Relaxed structures: Pm-3m BaZrO3(110) on P63/m Ba4Ta2O9(10-10)

4 cells of BaZrO3(110) on 1 of Ba4Ta2O9(10-10), with [1-10] along [1-210]; the film is strained by +2.3% and −2.2% in the plane and −0.1% along its normal. The learned potential PET-MAD placed the film on the substrate, for up to three pairs of terminations. DFT then relaxed up to 6 Å on each side of the interface, with the rest of the substrate held and the rest of the film rigid, and the same atoms of each slab alone.

The interface (60 Ba, 156 O, 16 Ta and 28 Zr atoms), relaxed in r2SCAN+rVV10:
260
Lattice="6.0694 0 0 0 16.4172 0 0 0 57.6" pbc="T T F"
O 5.56 9.933 6.766
Ba 3.077 10.426 6.77
Ba 3.089 14.191 6.769
O 5.569 14.692 6.772
O 1.23 12.307 7.394
O 4.557 12.311 7.836
Ta 0.007 10.805 8.314
Ta 0.015 13.809 8.316
O 1.645 9.925 8.772
O 1.654 14.685 8.777
O 4.831 10.023 9.526
O 4.841 14.597 9.529
O 0.296 12.307 9.887
Ba 3.052 8.214 10.175
Ba 3.039 12.316 10.155
Ba 3.061 16.407 10.167
Ba 3.114 4.103 10.517
O 5.847 4.1 10.504
O 1.495 1.842 10.876
O 1.492 6.356 10.874
O 4.533 1.688 11.373
O 4.531 6.513 11.374
Ta 0.064 2.595 11.838
Ta 0.062 5.605 11.84
Ba 6.059 10.38 11.85
Ba 6.061 14.256 11.852
O 2.642 9.966 11.981
O 2.644 14.663 11.981
O 1.482 4.101 12.526
O 4.198 12.313 12.624
O 4.834 4.1 12.875
O 1.576 12.313 13.127
O 0.415 1.774 13.525
O 0.415 6.435 13.525
Ba 3.035 2.171 13.635
Ba 3.035 6.038 13.635
Ta 3.035 10.827 13.635
Ta 3.035 13.799 13.635
O 4.665 9.983 14.096
O 4.665 14.643 14.096
O 1.82 9.983 14.816
O 1.82 14.643 14.816
O 3.325 12.313 15.153
Ba 0 0 15.387
Ba 0 4.104 15.387
Ba 0 8.209 15.387
Ba 0 12.313 15.387
O 2.745 4.104 15.622
O 4.249 1.774 15.958
O 4.249 6.435 15.958
O 1.405 1.774 16.678
O 1.405 6.435 16.678
Ta 3.035 2.618 17.139
Ta 3.035 5.59 17.139
Ba 3.035 10.379 17.139
Ba 3.035 14.246 17.139
O 5.654 9.983 17.249
O 5.654 14.643 17.249
O 4.494 4.104 17.647
O 1.169 12.313 17.882
O 1.866 4.104 18.149
O 4.61 12.313 18.384
O 3.45 1.774 18.782
O 3.45 6.435 18.782
Ba 0 2.171 18.891
Ba 0 6.038 18.891
Ta 0 10.827 18.891
Ta 0 13.799 18.891
O 1.63 9.983 19.353
O 1.63 14.643 19.353
O 4.855 9.983 20.072
O 4.855 14.643 20.072
O 0.29 12.313 20.409
Ba 3.035 0 20.643
Ba 3.035 4.104 20.643
Ba 3.035 8.209 20.643
Ba 3.035 12.313 20.643
O 5.779 4.104 20.878
O 1.214 1.774 21.215
O 1.214 6.435 21.215
O 4.439 1.774 21.934
O 4.439 6.435 21.934
Ta 0 2.618 22.396
Ta 0 5.59 22.396
Ba 0 10.379 22.396
Ba 0 14.246 22.396
O 2.619 9.983 22.505
O 2.619 14.643 22.505
O 1.449 4.104 22.947
O 4.261 12.311 23.148
O 4.899 4.104 23.413
O 1.562 12.314 23.507
O 0.389 1.742 24.041
O 0.389 6.466 24.041
Ba 3.05 2.153 24.198
Ba 3.051 6.058 24.198
Ta 2.985 10.814 24.184
Ta 2.984 13.811 24.184
O 4.582 9.896 24.638
O 4.586 14.724 24.639
O 1.565 10.091 25.187
O 1.569 14.537 25.189
O 3.299 12.312 25.525
Ba 6.004 12.315 25.526
Ba 0.05 4.106 25.828
Ba 0.015 8.238 25.844
Ba 0.014 16.389 25.846
O 2.833 4.104 26.094
O 4.423 1.795 26.664
O 4.424 6.414 26.663
O 1.518 1.782 26.971
O 1.519 6.428 26.969
Ta 3.059 2.629 27.679
Ta 3.06 5.58 27.679
O 4.468 4.105 28.152
O 1.785 4.105 28.544
Ba 0.029 2.126 29.062
Ba 0.03 6.088 29.062
O 3.218 1.761 29.36
O 3.219 6.451 29.359
O 5.537 0.007 30.775
O 5.535 8.205 30.776
O 5.467 4.108 30.894
O 5.351 12.316 30.948
Ba 3.922 2.047 31.784
Ba 3.922 6.167 31.783
Ba 4.082 10.233 31.828
O 1.357 10.287 31.846
Ba 4.083 14.398 31.833
O 1.207 2.046 31.94
O 1.208 6.169 31.939
O 1.356 14.342 31.852
Zr 0.883 12.315 32.031
Zr 0.886 4.107 32.128
Zr 0.896 8.242 32.061
Zr 0.897 16.39 32.061
O 2.752 0.007 33.336
O 2.767 4.107 33.327
O 2.751 8.209 33.337
O 2.798 12.313 33.315
O 5.771 8.307 33.618
O 5.771 16.326 33.617
O 5.824 4.107 33.713
O 5.852 12.314 33.672
Zr 4.074 0.001 34.941
Zr 4.077 4.107 34.944
Zr 4.074 8.213 34.941
Zr 4.085 12.315 34.926
Ba 1.04 2.037 35.022
O 4.156 2.05 34.997
Ba 1.04 6.178 35.022
O 4.156 6.163 34.997
Ba 1.077 10.28 35.026
O 4.122 10.265 34.995
Ba 1.076 14.351 35.025
O 4.122 14.366 34.99
O 2.601 0.002 36.44
O 5.636 0.002 36.44
O 2.601 4.107 36.44
O 5.636 4.107 36.44
O 2.601 8.211 36.44
O 5.636 8.211 36.44
O 2.601 12.315 36.44
O 5.636 12.315 36.44
Zr 1.083 0.002 37.922
O 1.083 2.055 37.922
Ba 4.118 2.055 37.922
Zr 1.083 4.107 37.922
O 1.083 6.159 37.922
Ba 4.118 6.159 37.922
Zr 1.083 8.211 37.922
O 1.083 10.263 37.922
Ba 4.118 10.263 37.922
Zr 1.083 12.315 37.922
O 1.083 14.367 37.922
Ba 4.118 14.367 37.922
O 2.601 0.002 39.403
O 5.636 0.002 39.403
O 2.601 4.107 39.403
O 5.636 4.107 39.403
O 2.601 8.211 39.403
O 5.636 8.211 39.403
O 2.601 12.315 39.403
O 5.636 12.315 39.403
Zr 4.118 0.002 40.884
Ba 1.083 2.055 40.884
O 4.118 2.055 40.884
Zr 4.118 4.107 40.884
Ba 1.083 6.159 40.884
O 4.118 6.159 40.884
Zr 4.118 8.211 40.884
Ba 1.083 10.263 40.884
O 4.118 10.263 40.884
Zr 4.118 12.315 40.884
Ba 1.083 14.367 40.884
O 4.118 14.367 40.884
O 2.601 0.002 42.365
O 5.636 0.002 42.365
O 2.601 4.107 42.365
O 5.636 4.107 42.365
O 2.601 8.211 42.365
O 5.636 8.211 42.365
O 2.601 12.315 42.365
O 5.636 12.315 42.365
Zr 1.083 0.002 43.847
O 1.083 2.055 43.847
Ba 4.118 2.055 43.847
Zr 1.083 4.107 43.847
O 1.083 6.159 43.847
Ba 4.118 6.159 43.847
Zr 1.083 8.211 43.847
O 1.083 10.263 43.847
Ba 4.118 10.263 43.847
Zr 1.083 12.315 43.847
O 1.083 14.367 43.847
Ba 4.118 14.367 43.847
O 2.601 0.002 45.328
O 5.636 0.002 45.328
O 2.601 4.107 45.328
O 5.636 4.107 45.328
O 2.601 8.211 45.328
O 5.636 8.211 45.328
O 2.601 12.315 45.328
O 5.636 12.315 45.328
Zr 4.07 0.004 46.825
Ba 1.065 2.055 46.777
O 4.157 2.056 46.828
Zr 4.07 4.108 46.825
Ba 1.065 6.159 46.777
O 4.157 6.16 46.828
Zr 4.07 8.212 46.825
Ba 1.065 10.264 46.777
O 4.157 10.265 46.828
Zr 4.07 12.317 46.825
Ba 1.065 14.368 46.777
O 4.157 14.369 46.828
O 5.798 0.001 48.129
O 5.798 4.105 48.129
O 5.798 8.21 48.129
O 5.798 12.314 48.129
O 2.713 0.004 48.399
O 2.713 4.108 48.399
O 2.713 8.213 48.399
O 2.713 12.317 48.399
Zr 0.808 0.004 49.777
Ba 4.005 2.058 49.833
Zr 0.808 4.108 49.777
Ba 4.005 6.162 49.833
Zr 0.808 8.213 49.777
Ba 4.005 10.266 49.833
Zr 0.808 12.317 49.777
Ba 4.005 14.371 49.833
O 1.281 2.057 49.952
O 1.281 6.161 49.952
O 1.281 10.265 49.952
O 1.281 14.37 49.952
O 5.279 0.004 50.834
O 5.279 4.108 50.834
O 5.279 8.212 50.834
O 5.279 12.317 50.834

The strained slab of Pm-3m BaZrO3(110) alone (28 Ba, 84 O and 28 Zr atoms), relaxed in r2SCAN+rVV10:
140
Lattice="6.0694 0 0 0 16.4172 0 0 0 33.6" pbc="T T F"
O 5.277 0.002 6.859
O 5.277 4.107 6.858
O 5.277 8.211 6.859
O 5.277 12.315 6.859
O 1.266 2.054 7.746
O 1.266 6.159 7.746
O 1.267 10.263 7.746
O 1.266 14.367 7.746
Ba 3.995 2.054 7.842
Ba 3.994 6.159 7.842
Ba 3.995 10.263 7.841
Ba 3.994 14.367 7.841
Zr 0.801 0.002 7.919
Zr 0.801 4.106 7.919
Zr 0.801 8.211 7.919
Zr 0.801 12.315 7.919
O 2.695 0.002 9.285
O 2.695 4.106 9.285
O 2.695 8.211 9.285
O 2.695 12.315 9.285
O 5.779 0.002 9.562
O 5.778 4.106 9.562
O 5.779 8.211 9.562
O 5.779 12.314 9.562
Zr 4.048 0.002 10.861
Ba 1.036 2.054 10.908
O 4.137 2.054 10.861
Zr 4.048 4.106 10.861
Ba 1.036 6.158 10.908
O 4.137 6.158 10.861
Zr 4.048 8.21 10.861
Ba 1.038 10.263 10.907
O 4.135 10.263 10.861
Zr 4.049 12.315 10.861
Ba 1.038 14.367 10.907
O 4.136 14.367 10.861
O 2.578 0.001 12.358
O 5.613 0.001 12.358
O 2.578 4.106 12.358
O 5.613 4.106 12.358
O 2.578 8.21 12.358
O 5.613 8.21 12.358
O 2.578 12.315 12.358
O 5.613 12.315 12.358
Zr 1.061 0.001 13.839
O 1.061 2.054 13.839
Ba 4.096 2.054 13.839
Zr 1.061 4.106 13.839
O 1.061 6.158 13.839
Ba 4.096 6.158 13.839
Zr 1.061 8.21 13.839
O 1.061 10.262 13.839
Ba 4.096 10.262 13.839
Zr 1.061 12.315 13.839
O 1.061 14.367 13.839
Ba 4.096 14.367 13.839
O 2.578 0.001 15.321
O 5.613 0.001 15.321
O 2.578 4.106 15.321
O 5.613 4.106 15.321
O 2.578 8.21 15.321
O 5.613 8.21 15.321
O 2.578 12.315 15.321
O 5.613 12.315 15.321
Zr 4.096 0.001 16.802
Ba 1.061 2.054 16.802
O 4.096 2.054 16.802
Zr 4.096 4.106 16.802
Ba 1.061 6.158 16.802
O 4.096 6.158 16.802
Zr 4.096 8.21 16.802
Ba 1.061 10.262 16.802
O 4.096 10.262 16.802
Zr 4.096 12.315 16.802
Ba 1.061 14.367 16.802
O 4.096 14.367 16.802
O 2.578 0.001 18.283
O 5.613 0.001 18.283
O 2.578 4.106 18.283
O 5.613 4.106 18.283
O 2.578 8.21 18.283
O 5.613 8.21 18.283
O 2.578 12.315 18.283
O 5.613 12.315 18.283
Zr 1.061 0.001 19.764
O 1.061 2.054 19.764
Ba 4.096 2.054 19.764
Zr 1.061 4.106 19.764
O 1.061 6.158 19.764
Ba 4.096 6.158 19.764
Zr 1.061 8.21 19.764
O 1.061 10.262 19.764
Ba 4.096 10.262 19.764
Zr 1.061 12.315 19.764
O 1.061 14.367 19.764
Ba 4.096 14.367 19.764
O 2.578 0.001 21.246
O 5.613 0.001 21.246
O 2.578 4.106 21.246
O 5.613 4.106 21.246
O 2.578 8.21 21.246
O 5.613 8.21 21.246
O 2.578 12.315 21.246
O 5.613 12.315 21.246
Zr 4.047 0.003 22.743
Ba 1.043 2.054 22.695
O 4.135 2.055 22.746
Zr 4.047 4.107 22.743
Ba 1.043 6.159 22.695
O 4.135 6.16 22.746
Zr 4.047 8.211 22.743
Ba 1.043 10.263 22.695
O 4.135 10.264 22.746
Zr 4.047 12.316 22.743
Ba 1.043 14.367 22.695
O 4.135 14.368 22.746
O 5.776 0 24.047
O 5.776 4.105 24.047
O 5.776 8.209 24.047
O 5.776 12.313 24.047
O 2.691 0.003 24.317
O 2.691 4.108 24.317
O 2.691 8.212 24.317
O 2.691 12.316 24.317
Zr 0.785 0.003 25.695
Zr 0.785 4.108 25.695
Zr 0.785 8.212 25.695
Zr 0.785 12.316 25.695
Ba 3.982 2.057 25.751
Ba 3.982 6.161 25.751
Ba 3.982 10.265 25.751
Ba 3.982 14.37 25.751
O 1.259 2.056 25.869
O 1.259 6.16 25.869
O 1.259 10.265 25.869
O 1.259 14.369 25.869
O 5.257 0.003 26.751
O 5.257 4.107 26.751
O 5.257 8.212 26.751
O 5.257 12.316 26.751
